Relaxed structures from a DFT study of these cases:
- a 2-atom Ta cluster on bare TiN(111), ending in Ti
- a single Ta adatom on bare TiN(111), ending in Ti
- a 3-atom Ta cluster on bare TiN(111), ending in Ti
- a 4-atom Ta cluster on bare TiN(111), ending in Ti
- a 5-atom Ta cluster on bare TiN(111), ending in Ti
- a 6-atom Ta cluster on bare TiN(111), ending in Ti

They can include metastable forms and reference structures, such as a clean host or a free molecule. Learned potentials proposed many of the starting structures, and made any amorphous part.

A slab (N36O12Ta3Ti48, net moment 3.3 μB), relaxed in r2SCAN+rVV10 with the first 48 atoms held:
99
Lattice="10.3475 0 0 -5.1737 8.9612 0 0 0 26.7" pbc="T T F"
O 1.725 0 2
O 6.898 0 2
O -0.862 1.494 2
O 4.311 1.494 2
O 1.725 2.987 2
O 6.898 2.987 2
O -0.862 4.481 2
O 4.311 4.481 2
O -3.449 5.974 2
O 1.725 5.974 2
O -0.862 7.468 2
O 4.311 7.468 2
Ti 3.449 0 2.95
Ti 8.623 0 2.95
Ti 0.862 1.494 2.95
Ti 6.036 1.494 2.95
Ti -1.725 2.987 2.95
Ti 3.449 2.987 2.95
Ti 0.862 4.481 2.95
Ti 6.036 4.481 2.95
Ti -1.725 5.974 2.95
Ti 3.449 5.974 2.95
Ti -4.312 7.468 2.95
Ti 0.862 7.468 2.95
N 0 0 4.17
N 5.174 0 4.17
N 2.587 1.494 4.17
N 7.761 1.494 4.17
N 0 2.987 4.17
N 5.174 2.987 4.17
N -2.587 4.481 4.17
N 2.587 4.481 4.17
N 0 5.974 4.17
N 5.174 5.974 4.17
N -2.587 7.468 4.17
N 2.587 7.468 4.17
Ti 1.725 0 5.389
Ti 6.898 0 5.389
Ti -0.862 1.494 5.389
Ti 4.311 1.494 5.389
Ti 1.725 2.987 5.389
Ti 6.898 2.987 5.389
Ti -0.862 4.481 5.389
Ti 4.311 4.481 5.389
Ti -3.449 5.974 5.389
Ti 1.725 5.974 5.389
Ti -0.862 7.468 5.389
Ti 4.311 7.468 5.389
N 3.449 0 6.645
N 0.873 1.48 6.624
N 6.018 1.491 6.624
N -1.725 2.987 6.593
N 3.431 2.982 6.633
N 0.864 4.494 6.619
N 6.023 4.476 6.619
N -1.718 5.991 6.624
N 3.449 5.974 6.629
N -4.298 7.455 6.633
N 0.867 7.486 6.633
N 3.46 8.953 6.619
Ti 7.742 1.481 7.802
Ti 0.02 2.978 7.803
Ti -2.589 4.503 7.802
Ti 5.167 0.019 7.901
Ti 2.574 1.479 7.901
Ti 5.138 2.97 7.868
Ti 2.58 4.493 7.868
Ti 0.004 6.014 7.868
Ti 5.167 5.963 7.868
Ti -2.568 7.464 7.901
Ti 2.601 7.467 7.868
Ti -5.141 8.938 7.868
N -0.85 1.485 8.994
N 6.885 2.981 8.994
N -0.861 4.496 8.994
N 6.883 0.009 9.089
N 4.311 1.496 9.145
N 1.724 2.969 9.089
N 4.282 4.473 9.091
N -3.433 5.983 9.089
N 1.732 6.004 9.091
N 4.333 7.446 9.091
N -0.86 7.467 9.145
N -3.451 8.96 9.145
Ti -1.725 2.987 10.106
Ti 3.449 0 10.246
Ti 8.622 0.054 10.152
Ti 3.434 3 10.236
Ti 0.817 4.453 10.152
Ti 6.083 4.455 10.152
Ti 3.449 5.974 10.221
Ti 6.032 7.449 10.236
Ti 0.881 7.474 10.236
Ti 0.75 1.564 10.306
Ti 6.153 1.556 10.306
Ti -1.73 5.842 10.306
Ta 8.345 1.474 12.321
Ta -0.275 3.503 12.321
Ta 7.451 3.985 12.321

A slab (N36O12Ta3Ti48, net moment 2 μB), relaxed in RPBE with the first 48 atoms held:
99
Lattice="10.3475 0 0 -5.1737 8.9612 0 0 0 26.7" pbc="T T F"
O 1.725 0 2
O 6.898 0 2
O -0.862 1.494 2
O 4.311 1.494 2
O 1.725 2.987 2
O 6.898 2.987 2
O -0.862 4.481 2
O 4.311 4.481 2
O -3.449 5.974 2
O 1.725 5.974 2
O -0.862 7.468 2
O 4.311 7.468 2
Ti 3.449 0 2.95
Ti 8.623 0 2.95
Ti 0.862 1.494 2.95
Ti 6.036 1.494 2.95
Ti -1.725 2.987 2.95
Ti 3.449 2.987 2.95
Ti 0.862 4.481 2.95
Ti 6.036 4.481 2.95
Ti -1.725 5.974 2.95
Ti 3.449 5.974 2.95
Ti -4.312 7.468 2.95
Ti 0.862 7.468 2.95
N 0 0 4.17
N 5.174 0 4.17
N 2.587 1.494 4.17
N 7.761 1.494 4.17
N 0 2.987 4.17
N 5.174 2.987 4.17
N -2.587 4.481 4.17
N 2.587 4.481 4.17
N 0 5.974 4.17
N 5.174 5.974 4.17
N -2.587 7.468 4.17
N 2.587 7.468 4.17
Ti 1.725 0 5.389
Ti 6.898 0 5.389
Ti -0.862 1.494 5.389
Ti 4.311 1.494 5.389
Ti 1.725 2.987 5.389
Ti 6.898 2.987 5.389
Ti -0.862 4.481 5.389
Ti 4.311 4.481 5.389
Ti -3.449 5.974 5.389
Ti 1.725 5.974 5.389
Ti -0.862 7.468 5.389
Ti 4.311 7.468 5.389
N -1.725 2.987 6.63
N 3.449 0 6.676
N 0.872 1.481 6.66
N 6.02 1.492 6.66
N 3.433 2.982 6.666
N 0.863 4.494 6.653
N 6.025 4.474 6.653
N -1.719 5.989 6.66
N 3.449 5.974 6.661
N -4.299 7.456 6.666
N 0.866 7.484 6.666
N 3.46 8.955 6.653
Ti 7.745 1.483 7.862
Ti 0.018 2.979 7.863
Ti 5.135 2.97 7.926
Ti -2.589 4.5 7.862
Ti 2.579 4.494 7.92
Ti 0.004 6.016 7.926
Ti 5.167 5.961 7.92
Ti 2.602 7.468 7.92
Ti -5.139 8.937 7.926
Ti 5.166 0.018 7.954
Ti 2.575 1.478 7.954
Ti -2.568 7.465 7.954
N -0.85 1.486 9.078
N 6.886 2.98 9.078
N -0.862 4.495 9.078
N 6.883 0.009 9.167
N 4.31 1.493 9.228
N 1.725 2.969 9.167
N 4.278 4.472 9.171
N -3.433 5.983 9.167
N 1.733 6.008 9.171
N 4.336 7.444 9.171
N -0.862 7.47 9.228
N -3.448 8.96 9.228
Ti 8.624 0.046 10.242
Ti -1.725 2.987 10.22
Ti 0.822 4.458 10.243
Ti 6.076 4.457 10.242
Ti 3.449 0 10.329
Ti 3.43 2.996 10.327
Ti 3.449 5.974 10.305
Ti 6.038 7.447 10.327
Ti 0.879 7.48 10.327
Ti 6.149 1.549 10.405
Ti 0.758 1.564 10.405
Ti -1.733 5.849 10.405
Ta 8.359 1.454 12.466
Ta -0.265 3.525 12.466
Ta 7.427 3.982 12.465

A slab (N36O12Ta4Ti48), relaxed in PBEsol with the first 48 atoms held:
100
Lattice="10.3475 0 0 -5.1737 8.9612 0 0 0 26.7" pbc="T T F"
O 1.725 0 2
O 6.898 0 2
O -0.862 1.494 2
O 4.311 1.494 2
O 1.725 2.987 2
O 6.898 2.987 2
O -0.862 4.481 2
O 4.311 4.481 2
O -3.449 5.974 2
O 1.725 5.974 2
O -0.862 7.468 2
O 4.311 7.468 2
Ti 3.449 0 2.95
Ti 8.623 0 2.95
Ti 0.862 1.494 2.95
Ti 6.036 1.494 2.95
Ti -1.725 2.987 2.95
Ti 3.449 2.987 2.95
Ti 0.862 4.481 2.95
Ti 6.036 4.481 2.95
Ti -1.725 5.974 2.95
Ti 3.449 5.974 2.95
Ti -4.312 7.468 2.95
Ti 0.862 7.468 2.95
N 0 0 4.17
N 5.174 0 4.17
N 2.587 1.494 4.17
N 7.761 1.494 4.17
N 0 2.987 4.17
N 5.174 2.987 4.17
N -2.587 4.481 4.17
N 2.587 4.481 4.17
N 0 5.974 4.17
N 5.174 5.974 4.17
N -2.587 7.468 4.17
N 2.587 7.468 4.17
Ti 1.725 0 5.389
Ti 6.898 0 5.389
Ti -0.862 1.494 5.389
Ti 4.311 1.494 5.389
Ti 1.725 2.987 5.389
Ti 6.898 2.987 5.389
Ti -0.862 4.481 5.389
Ti 4.311 4.481 5.389
Ti -3.449 5.974 5.389
Ti 1.725 5.974 5.389
Ti -0.862 7.468 5.389
Ti 4.311 7.468 5.389
N 3.45 0.012 6.601
N 8.617 0.002 6.617
N 0.861 1.481 6.62
N 6.048 1.514 6.61
N -1.714 2.982 6.611
N 3.453 2.983 6.618
N 0.867 4.463 6.613
N 6.026 4.487 6.611
N -1.723 5.976 6.589
N 3.439 5.966 6.62
N 0.872 7.475 6.601
N 6.018 7.463 6.613
Ti 5.188 0.025 7.817
Ti 2.586 1.498 7.843
Ti 7.754 4.471 7.796
Ti 0.022 5.969 7.787
Ti -2.602 7.484 7.787
Ti 2.592 7.47 7.842
Ti 7.777 1.506 7.855
Ti 0.014 2.962 7.852
Ti 5.176 3.008 7.856
Ti 2.582 4.449 7.859
Ti 5.144 5.973 7.853
Ti 5.149 8.941 7.858
N -0.866 4.482 9.003
N 1.731 5.948 9.034
N -3.446 5.971 9.006
N -0.847 7.495 8.963
N -3.475 8.954 9.035
N 6.899 0.02 9.06
N 4.328 1.504 9.061
N 9.489 1.48 9.108
N 1.727 2.965 9.111
N 6.904 2.999 9.062
N 4.298 4.477 9.109
N 4.291 7.458 9.11
Ti -1.692 6.028 10.103
Ti 0.827 7.442 10.143
Ti -1.729 8.918 10.145
Ti 0.866 1.457 10.165
Ti 6.027 1.478 10.184
Ti 3.46 2.962 10.172
Ti -1.741 3.066 10.178
Ti 0.799 4.525 10.171
Ti 6.114 4.506 10.183
Ti 3.415 5.96 10.166
Ti -4.244 7.436 10.169
Ti 3.422 8.959 10.171
Ta -2.421 4.728 12.27
Ta -0.264 8.507 12.305
Ta -0.071 5.957 12.427
Ta -2.561 7.374 12.427

A slab (N36O12Ta4Ti48), relaxed in PBEsol with the first 48 atoms held:
100
Lattice="10.3475 0 0 -5.1737 8.9612 0 0 0 26.7" pbc="T T F"
O 1.725 0 2
O 6.898 0 2
O -0.862 1.494 2
O 4.311 1.494 2
O 1.725 2.987 2
O 6.898 2.987 2
O -0.862 4.481 2
O 4.311 4.481 2
O -3.449 5.974 2
O 1.725 5.974 2
O -0.862 7.468 2
O 4.311 7.468 2
Ti 3.449 0 2.95
Ti 8.623 0 2.95
Ti 0.862 1.494 2.95
Ti 6.036 1.494 2.95
Ti -1.725 2.987 2.95
Ti 3.449 2.987 2.95
Ti 0.862 4.481 2.95
Ti 6.036 4.481 2.95
Ti -1.725 5.974 2.95
Ti 3.449 5.974 2.95
Ti -4.312 7.468 2.95
Ti 0.862 7.468 2.95
N 0 0 4.17
N 5.174 0 4.17
N 2.587 1.494 4.17
N 7.761 1.494 4.17
N 0 2.987 4.17
N 5.174 2.987 4.17
N -2.587 4.481 4.17
N 2.587 4.481 4.17
N 0 5.974 4.17
N 5.174 5.974 4.17
N -2.587 7.468 4.17
N 2.587 7.468 4.17
Ti 1.725 0 5.389
Ti 6.898 0 5.389
Ti -0.862 1.494 5.389
Ti 4.311 1.494 5.389
Ti 1.725 2.987 5.389
Ti 6.898 2.987 5.389
Ti -0.862 4.481 5.389
Ti 4.311 4.481 5.389
Ti -3.449 5.974 5.389
Ti 1.725 5.974 5.389
Ti -0.862 7.468 5.389
Ti 4.311 7.468 5.389
N 3.452 0.019 6.616
N 0.872 1.502 6.617
N 6.038 1.492 6.616
N -1.71 2.971 6.61
N 3.442 2.997 6.62
N 0.855 4.484 6.622
N 6.036 4.47 6.597
N -1.714 5.975 6.602
N 3.429 5.971 6.612
N -4.306 7.469 6.592
N 0.85 7.476 6.619
N 3.444 8.954 6.605
Ti 0.009 0.013 7.808
Ti 7.767 1.471 7.843
Ti 5.165 2.966 7.83
Ti -2.569 4.465 7.802
Ti 5.154 5.959 7.778
Ti -2.572 7.476 7.817
Ti 2.556 7.456 7.848
Ti 5.167 0.024 7.863
Ti 2.591 1.523 7.865
Ti 0.019 2.98 7.863
Ti 2.559 4.493 7.87
Ti 0.001 5.985 7.853
N 4.299 7.46 8.947
N 1.735 0.015 9.044
N 6.902 2.973 9.021
N 4.292 4.482 9.019
N -3.435 5.956 8.961
N 6.878 0.004 9.098
N -0.846 1.498 9.076
N 4.313 1.511 9.113
N 1.72 2.993 9.13
N -0.856 4.476 9.056
N 1.714 5.98 9.128
N -0.861 7.483 9.073
Ti 6.056 4.517 10.107
Ti 6.021 7.441 10.072
Ti 3.501 8.921 10.122
Ti 0.835 1.423 10.208
Ti 6.053 1.537 10.176
Ti 3.471 3.03 10.178
Ti 8.582 3.035 10.172
Ti 0.837 4.483 10.188
Ti -1.778 5.962 10.182
Ti 3.55 6.024 10.206
Ti 0.847 7.483 10.177
Ti -1.752 8.933 10.173
Ta 7.582 4.528 12.297
Ta 4.706 8.021 12.256
Ta 5.108 5.46 12.438
Ta -3.082 7.128 12.39

A slab (N36O12Ta4Ti48), relaxed in PBEsol with the first 48 atoms held:
100
Lattice="10.3475 0 0 -5.1737 8.9612 0 0 0 26.7" pbc="T T F"
O 1.725 0 2
O 6.898 0 2
O -0.862 1.494 2
O 4.311 1.494 2
O 1.725 2.987 2
O 6.898 2.987 2
O -0.862 4.481 2
O 4.311 4.481 2
O -3.449 5.974 2
O 1.725 5.974 2
O -0.862 7.468 2
O 4.311 7.468 2
Ti 3.449 0 2.95
Ti 8.623 0 2.95
Ti 0.862 1.494 2.95
Ti 6.036 1.494 2.95
Ti -1.725 2.987 2.95
Ti 3.449 2.987 2.95
Ti 0.862 4.481 2.95
Ti 6.036 4.481 2.95
Ti -1.725 5.974 2.95
Ti 3.449 5.974 2.95
Ti -4.312 7.468 2.95
Ti 0.862 7.468 2.95
N 0 0 4.17
N 5.174 0 4.17
N 2.587 1.494 4.17
N 7.761 1.494 4.17
N 0 2.987 4.17
N 5.174 2.987 4.17
N -2.587 4.481 4.17
N 2.587 4.481 4.17
N 0 5.974 4.17
N 5.174 5.974 4.17
N -2.587 7.468 4.17
N 2.587 7.468 4.17
Ti 1.725 0 5.389
Ti 6.898 0 5.389
Ti -0.862 1.494 5.389
Ti 4.311 1.494 5.389
Ti 1.725 2.987 5.389
Ti 6.898 2.987 5.389
Ti -0.862 4.481 5.389
Ti 4.311 4.481 5.389
Ti -3.449 5.974 5.389
Ti 1.725 5.974 5.389
Ti -0.862 7.468 5.389
Ti 4.311 7.468 5.389
N 3.449 0 6.615
N 0.863 1.48 6.603
N 6.024 1.501 6.603
N -1.724 2.987 6.586
N 3.432 2.993 6.618
N 0.874 4.491 6.612
N 6.021 4.485 6.612
N -1.713 5.981 6.603
N 3.449 5.974 6.627
N 0.876 7.48 6.618
N 6.04 7.45 6.618
N 3.453 8.946 6.612
Ti 5.172 0.009 7.844
Ti 2.581 1.488 7.844
Ti 7.763 1.484 7.79
Ti 0.008 2.994 7.79
Ti 5.133 3.011 7.844
Ti 7.751 4.484 7.79
Ti 0.041 5.998 7.844
Ti -2.579 7.465 7.844
Ti 5.174 8.914 7.844
Ti 2.577 4.492 7.876
Ti 5.169 5.96 7.876
Ti 2.602 7.471 7.876
N 9.478 1.48 8.966
N 6.891 3.001 8.966
N -0.847 4.481 8.966
N 4.282 1.502 9.074
N 1.719 3.01 9.063
N 4.311 4.481 9.131
N 1.725 5.975 9.131
N 6.882 5.959 9.063
N -0.84 7.489 9.074
N 4.312 7.467 9.131
N -3.442 8.932 9.074
N 1.747 8.955 9.063
Ti 0.819 1.513 10.074
Ti 6.074 1.522 10.075
Ti -1.725 2.987 10.126
Ti -1.719 5.928 10.074
Ti 3.449 0 10.161
Ti 8.616 0.118 10.229
Ti 3.44 2.975 10.184
Ti 0.764 4.416 10.229
Ti 6.141 4.428 10.229
Ti 3.449 5.975 10.179
Ti -4.296 7.466 10.184
Ti 0.856 7.483 10.184
Ta 7.215 2.119 12.274
Ta -0.269 2.203 12.274
Ta -1.773 4.641 12.274
Ta -1.725 2.987 14.157

A slab (N36O12Ta4Ti48), relaxed in PBEsol with the first 48 atoms held:
100
Lattice="10.3475 0 0 -5.1737 8.9612 0 0 0 26.7" pbc="T T F"
O 1.725 0 2
O 6.898 0 2
O -0.862 1.494 2
O 4.311 1.494 2
O 1.725 2.987 2
O 6.898 2.987 2
O -0.862 4.481 2
O 4.311 4.481 2
O -3.449 5.974 2
O 1.725 5.974 2
O -0.862 7.468 2
O 4.311 7.468 2
Ti 3.449 0 2.95
Ti 8.623 0 2.95
Ti 0.862 1.494 2.95
Ti 6.036 1.494 2.95
Ti -1.725 2.987 2.95
Ti 3.449 2.987 2.95
Ti 0.862 4.481 2.95
Ti 6.036 4.481 2.95
Ti -1.725 5.974 2.95
Ti 3.449 5.974 2.95
Ti -4.312 7.468 2.95
Ti 0.862 7.468 2.95
N 0 0 4.17
N 5.174 0 4.17
N 2.587 1.494 4.17
N 7.761 1.494 4.17
N 0 2.987 4.17
N 5.174 2.987 4.17
N -2.587 4.481 4.17
N 2.587 4.481 4.17
N 0 5.974 4.17
N 5.174 5.974 4.17
N -2.587 7.468 4.17
N 2.587 7.468 4.17
Ti 1.725 0 5.389
Ti 6.898 0 5.389
Ti -0.862 1.494 5.389
Ti 4.311 1.494 5.389
Ti 1.725 2.987 5.389
Ti 6.898 2.987 5.389
Ti -0.862 4.481 5.389
Ti 4.311 4.481 5.389
Ti -3.449 5.974 5.389
Ti 1.725 5.974 5.389
Ti -0.862 7.468 5.389
Ti 4.311 7.468 5.389
N 3.458 0.016 6.611
N 0.87 1.491 6.616
N 6.043 1.497 6.616
N -1.716 2.972 6.611
N 3.448 2.995 6.616
N 0.856 4.476 6.616
N 6.034 4.477 6.598
N -1.72 5.974 6.598
N 3.431 5.974 6.611
N -4.314 7.472 6.598
N 0.856 7.473 6.616
N 3.448 8.953 6.616
Ti 0.001 0 7.84
Ti 5.174 2.987 7.84
Ti -2.582 4.472 7.801
Ti 0 5.975 7.841
Ti 5.164 5.974 7.801
Ti -2.582 7.476 7.802
Ti 5.185 0.02 7.854
Ti 2.598 1.514 7.854
Ti 7.772 1.474 7.854
Ti 0.012 2.967 7.854
Ti 2.564 4.481 7.854
Ti 2.563 7.468 7.854
N 1.73 0.007 9.03
N 6.904 2.98 9.028
N -0.859 4.472 9.029
N 4.302 4.482 9.028
N -3.449 5.974 8.988
N -0.859 7.476 9.03
N 4.302 7.466 9.029
N 6.899 0 9.115
N -0.85 1.471 9.099
N 4.324 1.516 9.099
N 1.724 2.988 9.115
N 1.699 5.974 9.099
Ti -1.754 3.037 10.131
Ti 6.052 4.509 10.15
Ti 3.507 5.974 10.131
Ti -1.753 8.912 10.132
Ti 0.879 1.457 10.174
Ti 6.053 1.531 10.174
Ti 3.473 3.02 10.174
Ti 0.822 4.485 10.175
Ti -1.759 5.974 10.151
Ti -4.295 7.438 10.151
Ti 0.822 7.464 10.174
Ti 3.473 8.928 10.175
Ta 7.742 4.505 12.298
Ta 5.203 5.971 12.297
Ta -2.606 7.434 12.3
Ta 6.893 5.967 14.101

A slab (N36O12Ta4Ti48, net moment 3.4 μB), relaxed in r2SCAN+rVV10 with the first 48 atoms held:
100
Lattice="10.3475 0 0 -5.1737 8.9612 0 0 0 26.7" pbc="T T F"
O 1.725 0 2
O 6.898 0 2
O -0.862 1.494 2
O 4.311 1.494 2
O 1.725 2.987 2
O 6.898 2.987 2
O -0.862 4.481 2
O 4.311 4.481 2
O -3.449 5.974 2
O 1.725 5.974 2
O -0.862 7.468 2
O 4.311 7.468 2
Ti 3.449 0 2.95
Ti 8.623 0 2.95
Ti 0.862 1.494 2.95
Ti 6.036 1.494 2.95
Ti -1.725 2.987 2.95
Ti 3.449 2.987 2.95
Ti 0.862 4.481 2.95
Ti 6.036 4.481 2.95
Ti -1.725 5.974 2.95
Ti 3.449 5.974 2.95
Ti -4.312 7.468 2.95
Ti 0.862 7.468 2.95
N 0 0 4.17
N 5.174 0 4.17
N 2.587 1.494 4.17
N 7.761 1.494 4.17
N 0 2.987 4.17
N 5.174 2.987 4.17
N -2.587 4.481 4.17
N 2.587 4.481 4.17
N 0 5.974 4.17
N 5.174 5.974 4.17
N -2.587 7.468 4.17
N 2.587 7.468 4.17
Ti 1.725 0 5.389
Ti 6.898 0 5.389
Ti -0.862 1.494 5.389
Ti 4.311 1.494 5.389
Ti 1.725 2.987 5.389
Ti 6.898 2.987 5.389
Ti -0.862 4.481 5.389
Ti 4.311 4.481 5.389
Ti -3.449 5.974 5.389
Ti 1.725 5.974 5.389
Ti -0.862 7.468 5.389
Ti 4.311 7.468 5.389
N 3.451 0.011 6.614
N 8.619 0.001 6.632
N 0.863 1.482 6.632
N 6.046 1.512 6.623
N -1.716 2.982 6.625
N 3.452 2.984 6.633
N 0.866 4.466 6.627
N 6.026 4.486 6.626
N -1.723 5.977 6.603
N 3.439 5.969 6.633
N 0.871 7.474 6.614
N 6.022 7.463 6.627
Ti 5.187 0.023 7.843
Ti 7.755 4.472 7.819
Ti 0.022 5.97 7.813
Ti -2.601 7.484 7.813
Ti 2.589 1.498 7.871
Ti 7.774 1.504 7.882
Ti 0.012 2.962 7.873
Ti 5.176 3.004 7.883
Ti 2.583 4.457 7.882
Ti 5.146 5.972 7.873
Ti 2.59 7.472 7.871
Ti 5.156 8.946 7.881
N -0.869 4.481 9.032
N -3.446 5.969 9.035
N -0.848 7.492 8.998
N 6.901 0.017 9.087
N 4.324 1.504 9.088
N 9.491 1.481 9.119
N 1.727 2.968 9.114
N 6.904 2.998 9.086
N 4.298 4.479 9.12
N 1.733 5.95 9.062
N 4.293 7.46 9.114
N -3.474 8.957 9.063
Ti 0.868 1.466 10.23
Ti 6.027 1.477 10.239
Ti 3.455 2.969 10.235
Ti -1.739 3.059 10.235
Ti 0.801 4.521 10.222
Ti 6.106 4.504 10.239
Ti -1.694 6.026 10.166
Ti 3.422 5.966 10.23
Ti -4.248 7.436 10.218
Ti 0.827 7.442 10.202
Ti -1.729 8.918 10.204
Ti 3.43 8.957 10.234
Ta -2.434 4.713 12.335
Ta -0.266 8.502 12.385
Ta -0.064 5.944 12.491
Ta -2.575 7.377 12.491

A slab (N36O12Ta4Ti48, net moment 1.4 μB), relaxed in RPBE with the first 48 atoms held:
100
Lattice="10.3475 0 0 -5.1737 8.9612 0 0 0 26.7" pbc="T T F"
O 1.725 0 2
O 6.898 0 2
O -0.862 1.494 2
O 4.311 1.494 2
O 1.725 2.987 2
O 6.898 2.987 2
O -0.862 4.481 2
O 4.311 4.481 2
O -3.449 5.974 2
O 1.725 5.974 2
O -0.862 7.468 2
O 4.311 7.468 2
Ti 3.449 0 2.95
Ti 8.623 0 2.95
Ti 0.862 1.494 2.95
Ti 6.036 1.494 2.95
Ti -1.725 2.987 2.95
Ti 3.449 2.987 2.95
Ti 0.862 4.481 2.95
Ti 6.036 4.481 2.95
Ti -1.725 5.974 2.95
Ti 3.449 5.974 2.95
Ti -4.312 7.468 2.95
Ti 0.862 7.468 2.95
N 0 0 4.17
N 5.174 0 4.17
N 2.587 1.494 4.17
N 7.761 1.494 4.17
N 0 2.987 4.17
N 5.174 2.987 4.17
N -2.587 4.481 4.17
N 2.587 4.481 4.17
N 0 5.974 4.17
N 5.174 5.974 4.17
N -2.587 7.468 4.17
N 2.587 7.468 4.17
Ti 1.725 0 5.389
Ti 6.898 0 5.389
Ti -0.862 1.494 5.389
Ti 4.311 1.494 5.389
Ti 1.725 2.987 5.389
Ti 6.898 2.987 5.389
Ti -0.862 4.481 5.389
Ti 4.311 4.481 5.389
Ti -3.449 5.974 5.389
Ti 1.725 5.974 5.389
Ti -0.862 7.468 5.389
Ti 4.311 7.468 5.389
N 3.451 0.009 6.65
N -1.723 5.977 6.64
N 0.869 7.474 6.65
N 8.618 0.001 6.664
N 0.861 1.483 6.666
N 6.046 1.511 6.657
N -1.715 2.984 6.658
N 3.452 2.984 6.664
N 0.866 4.466 6.661
N 6.028 4.487 6.659
N 3.44 5.968 6.666
N 6.022 7.464 6.661
Ti 5.187 0.024 7.901
Ti 2.585 1.499 7.923
Ti 7.776 1.505 7.932
Ti 0.014 2.962 7.929
Ti 5.176 3.006 7.933
Ti 2.584 4.454 7.936
Ti 7.756 4.473 7.88
Ti 0.02 5.97 7.872
Ti 5.145 5.973 7.93
Ti -2.601 7.483 7.872
Ti 2.593 7.469 7.923
Ti 5.152 8.946 7.935
N -0.866 4.482 9.115
N -3.446 5.972 9.117
N 1.733 5.951 9.14
N -0.848 7.493 9.082
N -3.474 8.957 9.141
N 6.901 0.017 9.162
N 4.325 1.505 9.162
N 9.49 1.479 9.202
N 1.728 2.966 9.205
N 6.904 2.998 9.161
N 4.297 4.478 9.203
N 4.291 7.46 9.204
Ti 0.865 1.46 10.319
Ti 6.031 1.486 10.331
Ti 3.46 2.964 10.32
Ti -1.739 3.054 10.324
Ti 0.808 4.517 10.316
Ti 6.102 4.502 10.327
Ti -1.694 6.025 10.269
Ti 3.418 5.96 10.319
Ti -4.255 7.439 10.314
Ti 0.834 7.444 10.302
Ti -1.731 8.925 10.304
Ti 3.424 8.959 10.32
Ta -2.441 4.706 12.475
Ta -0.236 8.554 12.513
Ta -0.052 5.958 12.637
Ta -2.57 7.399 12.637

A slab (N36O12Ta4Ti48, net moment 3.4 μB), relaxed in r2SCAN+rVV10 with the first 48 atoms held:
100
Lattice="10.3475 0 0 -5.1737 8.9612 0 0 0 26.7" pbc="T T F"
O 1.725 0 2
O 6.898 0 2
O -0.862 1.494 2
O 4.311 1.494 2
O 1.725 2.987 2
O 6.898 2.987 2
O -0.862 4.481 2
O 4.311 4.481 2
O -3.449 5.974 2
O 1.725 5.974 2
O -0.862 7.468 2
O 4.311 7.468 2
Ti 3.449 0 2.95
Ti 8.623 0 2.95
Ti 0.862 1.494 2.95
Ti 6.036 1.494 2.95
Ti -1.725 2.987 2.95
Ti 3.449 2.987 2.95
Ti 0.862 4.481 2.95
Ti 6.036 4.481 2.95
Ti -1.725 5.974 2.95
Ti 3.449 5.974 2.95
Ti -4.312 7.468 2.95
Ti 0.862 7.468 2.95
N 0 0 4.17
N 5.174 0 4.17
N 2.587 1.494 4.17
N 7.761 1.494 4.17
N 0 2.987 4.17
N 5.174 2.987 4.17
N -2.587 4.481 4.17
N 2.587 4.481 4.17
N 0 5.974 4.17
N 5.174 5.974 4.17
N -2.587 7.468 4.17
N 2.587 7.468 4.17
Ti 1.725 0 5.389
Ti 6.898 0 5.389
Ti -0.862 1.494 5.389
Ti 4.311 1.494 5.389
Ti 1.725 2.987 5.389
Ti 6.898 2.987 5.389
Ti -0.862 4.481 5.389
Ti 4.311 4.481 5.389
Ti -3.449 5.974 5.389
Ti 1.725 5.974 5.389
Ti -0.862 7.468 5.389
Ti 4.311 7.468 5.389
N 3.449 0 6.628
N 0.863 1.482 6.618
N 6.026 1.499 6.618
N -1.725 2.987 6.598
N 3.433 2.993 6.632
N 0.873 4.49 6.625
N 6.023 4.486 6.625
N -1.715 5.981 6.618
N 3.449 5.974 6.644
N 0.875 7.479 6.632
N 6.039 7.451 6.632
N 3.452 8.947 6.625
Ti 7.764 1.484 7.814
Ti 0.007 2.995 7.814
Ti 7.751 4.482 7.814
Ti 5.171 0.004 7.87
Ti 2.585 1.49 7.87
Ti 5.134 3.009 7.865
Ti 2.577 4.489 7.906
Ti 0.038 5.998 7.865
Ti 5.172 5.962 7.906
Ti -2.582 7.468 7.87
Ti 2.598 7.472 7.906
Ti 5.175 8.916 7.865
N 9.479 1.479 8.992
N 6.889 3 8.992
N -0.847 4.483 8.992
N 4.286 1.501 9.09
N 1.722 3.008 9.086
N 4.313 4.478 9.145
N 1.721 5.975 9.145
N 6.881 5.962 9.086
N -0.844 7.486 9.09
N 4.314 7.47 9.145
N -3.442 8.936 9.09
N 1.744 8.953 9.086
Ti 0.821 1.513 10.126
Ti 6.074 1.519 10.126
Ti -1.721 5.929 10.126
Ti 3.449 0 10.227
Ti -1.725 2.987 10.18
Ti 3.444 2.971 10.248
Ti 3.449 5.974 10.246
Ti -4.294 7.472 10.248
Ti 0.85 7.481 10.248
Ti 8.619 0.117 10.284
Ti 0.763 4.419 10.284
Ti 6.139 4.426 10.284
Ta 7.204 2.117 12.335
Ta -0.262 2.193 12.335
Ta -1.769 4.651 12.335
Ta -1.725 2.987 14.215
